Relaxed surfaces of Ca3Rh4Sn4 (I-43m)

Miller indices refer to the conventional cell with roughly a = 8.0 Å. A slab's termination, or an adsorbate's site, needn't be the most stable one. Unless it was free, the lattice is the bulk crystal's, which may come from another functional.

A (310) slab (15 Ca, 20 Rh and 20 Sn atoms), relaxed in r2SCAN with the first 16 atoms held:
55
Lattice="7.9842 0 0 -3.9921 12.6241 0 0 0 27.0433" pbc="T T F"
Sn 5.513 3.487 11.358
Ca 0 10.099 11.959
Sn 1.521 4.088 12.56
Rh 5.012 8.809 12.604
Sn 2.471 8.175 12.921
Ca 0 1.262 13.221
Ca 3.992 1.262 13.221
Rh -1.02 4.405 13.194
Rh 2.972 10.744 13.249
Sn -1.521 6.974 13.522
Rh 1.02 6.34 13.839
Sn -2.471 11.061 13.883
Ca 3.992 5.05 14.484
Rh 1.02 3.76 15.129
Sn 1.521 11.662 15.084
Sn 6.463 3.126 15.446
Sn 5.736 1.298 7.706
Sn 2.844 4.059 7.816
Sn -1.398 5.596 7.917
Rh 3.16 1.508 8.136
Ca -3.703 11.753 8.409
Rh 1.153 5.82 8.474
Rh -0.794 8.022 8.498
Ca 0.086 11.181 8.503
Sn 1.711 8.362 8.729
Rh 5.204 3.623 8.759
Ca 0.158 3.037 9.37
Sn -2.457 9.133 10.012
Rh 4.931 1.204 10.246
Ca 3.773 6.269 10.288
Sn 2.356 0.712 10.427
Rh 2.969 3.288 10.527
Rh 2.976 9.481 10.623
Ca -0.059 6.503 10.85
Sn 2.461 12.016 11.047
Rh -2.962 11.399 11.346
Ca 3.784 8.691 15.727
Rh -1.036 5.667 15.788
Ca -0.45 8.932 15.852
Rh -1.001 11.908 15.855
Sn 2.367 1.834 16.014
Rh 4.95 1.315 16.241
Sn 1.482 6.046 16.469
Ca -3.805 12.147 17.116
Sn 5.565 6.6 17.727
Rh 1.264 11.469 17.682
Ca 3.962 3.895 18.036
Ca 0.253 3.354 18.061
Rh 3.043 7.131 18.12
Rh -2.718 9.097 18.176
Rh 3.123 0.937 18.283
Sn -1.114 10.995 18.523
Sn 2.797 9.652 18.708
Sn 5.682 1.156 18.796
Ca 0.236 7.803 19.132

A (310) slab (30 Ca, 40 Rh and 40 Sn atoms), relaxed in r2SCAN with the first 36 atoms held:
110
Lattice="13.2402 0 0 4.8146 15.2252 0 0 0 27.6441" pbc="T T F"
Sn 9.515 6.96 11.598
Sn 11.922 14.573 11.598
Rh 8.144 4.729 11.915
Rh 10.552 12.341 11.915
Sn 13.699 6.634 11.959
Sn 16.106 14.246 11.959
Ca 6.018 2.284 12.56
Ca 8.426 9.896 12.56
Sn 13.068 2.646 13.16
Rh 5.684 5.507 13.205
Sn 15.475 10.259 13.16
Rh 8.092 13.119 13.205
Sn 3.439 0.508 13.522
Sn 5.846 8.12 13.522
Ca 9.629 1.142 13.822
Ca 10.833 4.948 13.822
Rh 14.136 4.973 13.794
Rh 8.144 6.868 13.85
Ca 12.037 8.754 13.822
Ca 13.24 12.561 13.822
Rh 16.544 12.586 13.794
Rh 10.552 14.481 13.85
Sn 3.497 4.676 14.122
Sn 5.904 12.289 14.122
Rh 2.126 2.445 14.439
Rh 4.533 10.058 14.439
Sn 7.681 4.35 14.484
Sn 10.088 11.962 14.484
Ca 0 0 15.084
Ca 2.407 7.613 15.084
Sn 7.05 0.362 15.685
Rh 12.906 3.223 15.729
Sn 9.457 7.975 15.685
Rh 15.314 10.835 15.729
Sn 13.068 5.837 16.046
Sn 15.475 13.449 16.046
Ca 6.959 14.207 7.82
Sn 11.567 7.087 8.3
Sn 13.988 14.725 8.273
Sn 15.055 8.984 8.42
Sn 4.385 12.493 8.361
Sn 12.71 1.341 8.476
Sn 2.153 4.914 8.516
Rh 12.536 9.482 8.734
Rh 10.181 1.869 8.758
Rh 1.729 2.347 8.902
Ca 8.723 5.314 8.981
Rh 6.671 11.422 8.953
Ca 11.14 12.918 8.969
Ca 7.08 1.911 9.08
Rh 4.329 3.666 9.085
Ca 9.451 9.55 9.051
Rh 4.012 10.051 9.071
Sn 3.983 1.135 9.257
Rh 13.937 6.86 9.361
Sn 6.309 8.894 9.365
Rh 16.332 14.477 9.364
Ca 12.5 4.233 9.922
Ca 14.846 11.872 9.961
Sn 5.844 4.955 10.6
Sn 8.222 12.562 10.579
Rh 9.289 0.267 10.826
Rh 11.706 7.877 10.838
Ca 3.665 7.486 10.873
Sn 9.598 2.879 11.027
Sn 12 10.478 11.026
Rh 14.274 9.118 11.13
Rh 11.839 1.5 11.167
Rh 6.952 7.278 11.226
Ca 6.044 15.21 11.15
Rh 9.339 14.859 11.259
Ca 2.655 3.398 11.39
Ca 4.966 11.177 11.402
Ca 5.987 6.686 16.25
Ca 8.204 14.195 16.246
Rh 2.109 4.614 16.415
Rh 4.512 12.207 16.387
Rh 8.009 2.724 16.509
Rh 10.433 10.319 16.485
Ca 7.415 10.593 16.494
Sn 10.647 2.531 16.614
Sn 13.064 10.157 16.62
Rh 9.392 0.228 16.818
Ca 4.914 2.905 16.768
Rh 11.815 7.85 16.806
Sn 1.677 2.081 17.044
Sn 4.108 9.682 17.066
Ca 9.132 5.3 17.695
Ca 11.462 12.938 17.712
Rh 6.971 0.689 18.281
Sn 3.569 5.583 18.265
Rh 9.422 8.285 18.284
Sn 5.818 13.104 18.396
Rh 2.168 0.151 18.555
Ca 12.142 0.287 18.571
Rh 6.111 5.204 18.572
Ca 14.627 7.932 18.585
Ca 12.771 4.017 18.667
Rh 4.734 7.855 18.689
Ca 15.16 11.66 18.671
Rh 8.361 12.801 18.737
Rh 9.631 2.028 18.907
Rh 12.014 9.661 18.89
Sn 9.479 15.15 19.12
Sn 7.286 3.067 19.225
Sn 9.639 10.683 19.172
Sn 7.221 7.408 19.291
Sn 11.496 7.138 19.354
Sn 13.842 14.741 19.362
Ca 6.092 10.289 19.829

A (100) slab (18 Ca, 24 Rh and 24 Sn atoms), relaxed in r2SCAN with the first 28 atoms held:
66
Lattice="7.9842 0 0 0 15.9683 0 0 0 26.9963" pbc="T T F"
Ca 0 0 11.502
Ca 3.992 0 11.502
Ca 0 3.992 11.502
Ca 0 7.984 11.502
Ca 3.992 7.984 11.502
Ca 0 11.976 11.502
Rh 5.012 2.972 12.522
Rh 2.972 5.012 12.522
Rh 5.012 10.956 12.522
Rh 2.972 12.996 12.522
Sn 2.471 2.471 13.023
Sn 5.513 5.513 13.023
Sn 2.471 10.455 13.023
Sn 5.513 13.497 13.023
Sn 6.463 1.521 13.973
Sn 1.521 6.463 13.973
Sn 6.463 9.505 13.973
Sn 1.521 14.447 13.973
Rh 1.02 1.02 14.474
Rh 6.964 6.964 14.474
Rh 1.02 9.004 14.474
Rh 6.964 14.948 14.474
Ca 3.992 0 15.494
Ca 0 3.992 15.494
Ca 3.992 3.992 15.494
Ca 3.992 7.984 15.494
Ca 0 11.976 15.494
Ca 3.992 11.976 15.494
Ca 0.236 11.847 7.935
Ca 4.195 11.897 7.861
Ca 3.842 0.159 8.013
Rh 7.226 9.141 8.718
Sn 6.425 14.264 8.674
Rh 0.952 15.012 8.67
Sn 1.14 1.633 8.95
Sn 6.316 6.704 8.92
Sn 1.802 9.282 8.95
Rh 6.715 0.785 9.088
Rh 0.886 6.917 9.128
Sn 5.33 2.69 9.853
Sn 2.626 5.301 9.854
Sn 2.471 13.53 9.974
Sn 5.614 10.414 10.083
Rh 3.008 10.955 10.435
Rh 2.815 2.797 10.482
Rh 5.106 5.173 10.51
Rh 5.037 13.011 10.486
Rh 6.859 1.171 16.486
Rh 6.93 9.008 16.511
Rh 1.152 14.778 16.512
Rh 0.988 6.952 16.564
Sn 6.366 6.414 16.915
Sn 1.51 9.528 17.02
Sn 1.355 1.31 17.141
Sn 6.617 14.646 17.129
Rh 3.119 2.909 17.853
Rh 5.234 12.758 17.937
Sn 2.193 5.27 18.032
Sn 2.828 13.612 18.041
Sn 5.679 2.716 18.084
Rh 4.753 5.144 18.286
Sn 5.523 10.264 18.315
Rh 3.011 11.024 18.326
Ca 0.118 12.147 18.986
Ca 3.738 7.845 19.052
Ca 7.745 7.936 19.137

A (211) slab (12 Ca, 16 Rh and 16 Sn atoms), relaxed in r2SCAN with the first 16 atoms held:
44
Lattice="6.9145 0 0 0 11.2913 0 0 0 28.0581" pbc="T T F"
Sn 5.488 2.151 12.011
Sn 5.488 9.14 12.011
Rh 4.021 0 12.435
Ca 2.305 2.823 12.399
Ca 2.305 8.468 12.399
Rh 6.326 4.203 13.196
Rh 6.326 7.088 13.196
Ca 0 0 14.029
Rh 1.766 5.646 14.029
Sn 4.28 5.646 14.029
Sn 3.183 0 14.805
Sn 0.878 3.495 15.271
Sn 0.878 7.797 15.271
Ca 4.61 2.823 15.659
Rh 6.326 5.646 15.694
Ca 4.61 8.468 15.659
Ca 2.437 0 7.802
Sn 5.843 0 8.331
Sn 3.004 3.405 8.732
Sn 3.004 7.886 8.732
Ca 6.718 3.09 9.185
Rh 1.927 5.646 9.235
Ca 6.718 8.202 9.185
Rh 4.135 1.431 9.845
Rh 4.135 9.86 9.845
Sn 2.037 0 10.824
Rh 6.455 0 10.882
Ca 4.349 5.646 10.877
Sn 0.806 5.646 11.494
Rh 1.722 1.443 16.477
Rh 1.722 9.848 16.477
Rh 4.064 0 17.253
Sn 6.572 0 17.322
Ca 2.213 5.646 17.382
Sn 5.388 5.646 17.952
Sn 3.197 2.081 18.634
Sn 3.197 9.21 18.634
Rh 1.683 0 18.879
Ca 6.852 2.909 19.185
Ca 6.852 8.382 19.185
Rh 3.929 4.284 19.589
Rh 3.929 7.007 19.589
Rh 6.315 5.646 20.281
Sn 1.922 5.646 20.611

A (411) slab (18 Ca, 24 Rh and 24 Sn atoms), relaxed in r2SCAN with the first 26 atoms held:
66
Lattice="11.2913 0 0 -5.6457 11.9763 0 0 0 26.1409" pbc="T T F"
Sn 2.151 3.485 11.095
Sn 9.14 3.485 11.095
Rh 0 5.012 11.103
Sn 5.646 1.14 11.274
Ca 0 9.315 11.543
Rh 5.646 7.615 12.024
Ca 2.823 0 12.484
Ca 8.468 0 12.484
Rh 4.203 3.001 12.463
Rh 7.088 3.001 12.463
Sn 5.646 5.197 12.708
Sn -3.495 8.808 12.977
Sn 3.495 8.808 12.977
Rh 5.646 10.335 12.985
Sn 0 6.463 13.156
Ca 0 2.661 13.425
Rh 5.646 0.962 13.906
Rh -1.442 8.324 14.345
Rh 1.442 8.324 14.345
Ca 2.823 5.323 14.366
Ca 8.468 5.323 14.366
Sn 0 10.519 14.59
Sn 3.495 2.154 14.859
Sn 7.797 2.154 14.859
Rh 5.646 3.681 14.867
Sn 5.646 11.786 15.038
Sn 0 2.088 7.627
Ca 5.646 10.54 8.082
Sn 0 6.067 8.426
Rh -1.463 3.959 8.687
Rh 1.463 3.959 8.687
Ca 3.062 1.266 8.89
Ca 8.229 1.266 8.89
Rh 0 8.543 8.935
Sn -2.125 10.025 9.059
Sn 2.125 10.025 9.059
Sn 5.646 7.594 9.441
Rh 0 11.488 9.36
Ca 5.646 4.167 9.805
Rh 0 2.221 10.28
Ca -2.498 6.87 10.391
Ca 2.498 6.87 10.391
Rh -4.201 9.597 10.515
Rh 4.201 9.597 10.515
Sn 5.646 11.796 10.899
Ca 5.646 7.592 15.272
Rh 0 6.192 15.692
Rh 1.441 1.632 16.224
Rh 9.85 1.632 16.224
Ca -2.989 10.361 16.333
Ca 2.989 10.361 16.333
Sn 0 3.8 16.417
Rh 0 9.113 16.695
Sn -1.947 7.406 16.874
Sn 1.947 7.406 16.874
Ca 5.646 0.927 16.999
Sn 5.646 4.821 17.169
Rh 4.246 6.939 17.68
Rh 7.045 6.939 17.68
Rh 5.646 11.545 17.654
Ca 2.619 4.263 18.127
Ca 8.672 4.263 18.127
Sn 5.646 9.048 18.279
Rh 0 2.318 18.532
Sn 2.121 0.819 18.624
Sn 9.17 0.819 18.624

A (611) slab (24 Ca, 32 Rh and 32 Sn atoms), relaxed in r2SCAN with the first 33 atoms held:
88
Lattice="11.2913 0 0 0 17.4011 0 0 0 25.0734" pbc="T T F"
Rh 0 5.749 10.808
Ca 0 10.074 10.779
Sn 2.151 4.23 10.964
Sn 9.14 4.23 10.964
Sn 0 0.611 11.087
Rh 1.442 15.803 11.082
Rh 9.849 15.803 11.082
Sn 5.646 1.919 11.396
Rh 5.646 8.437 11.441
Ca 2.823 12.822 11.427
Ca 8.468 12.822 11.427
Rh 5.646 11.244 12.103
Ca 5.646 15.569 12.074
Sn 3.495 9.725 12.26
Sn 7.797 9.725 12.26
Rh 4.203 3.897 12.377
Rh 7.088 3.897 12.377
Sn 5.646 6.106 12.383
Ca 2.823 0.916 12.722
Ca 8.468 0.916 12.722
Sn 0 7.414 12.691
Rh 0 13.932 12.736
Ca 0 3.663 13.37
Rh 0 16.739 13.398
Sn 2.151 15.22 13.555
Sn 9.14 15.22 13.555
Rh 1.442 9.392 13.672
Rh 9.849 9.392 13.672
Sn 0 11.601 13.678
Rh 5.646 2.026 14.031
Ca 2.823 6.411 14.017
Ca 8.468 6.411 14.017
Sn 5.646 12.909 13.986
Sn 0 2.485 7.621
Ca 2.864 13.399 7.938
Ca 8.428 13.399 7.938
Sn 0 6.437 7.967
Sn 2.101 10.364 8.239
Sn 9.191 10.364 8.239
Rh 0 8.912 8.316
Rh 0 11.899 8.382
Ca 0 16.513 8.412
Rh 1.496 4.425 8.498
Rh 9.795 4.425 8.498
Sn 5.646 8.276 8.823
Ca 3.077 1.861 8.959
Ca 8.214 1.861 8.959
Rh 5.646 14.744 9.183
Sn 3.479 16.122 9.516
Sn 7.812 16.122 9.516
Rh 5.646 0.165 9.641
Ca 5.646 4.775 9.599
Sn 5.646 12.308 9.639
Rh 4.14 10.202 9.776
Rh 7.151 10.202 9.776
Ca 2.496 7.472 9.909
Ca 8.795 7.472 9.909
Sn 0 13.771 10.056
Rh 0 2.921 10.243
Ca 5.646 9.062 14.544
Rh 5.646 4.868 14.732
Sn 3.484 3.321 14.822
Sn 7.807 3.321 14.822
Sn 5.646 17.103 14.929
Rh 4.217 14.907 14.961
Rh 7.074 14.907 14.961
Rh 0 7.219 15.237
Sn 0 0.802 15.427
Ca 2.993 11.531 15.518
Ca 8.298 11.531 15.518
Ca 0 14.141 15.803
Rh 0 10.47 15.938
Rh 1.403 2.833 16.036
Rh 9.889 2.833 16.036
Sn 1.814 8.649 16.332
Sn 9.477 8.649 16.332
Sn 0 4.986 16.416
Ca 2.92 0.159 16.517
Ca 8.371 0.159 16.517
Sn 5.646 6.596 16.584
Rh 5.646 13.112 16.601
Rh 4.225 8.737 16.935
Rh 7.066 8.737 16.935
Ca 5.646 2.958 17.008
Rh 5.646 15.928 17.206
Sn 3.528 14.399 17.448
Sn 7.763 14.399 17.448
Sn 5.646 10.767 17.556
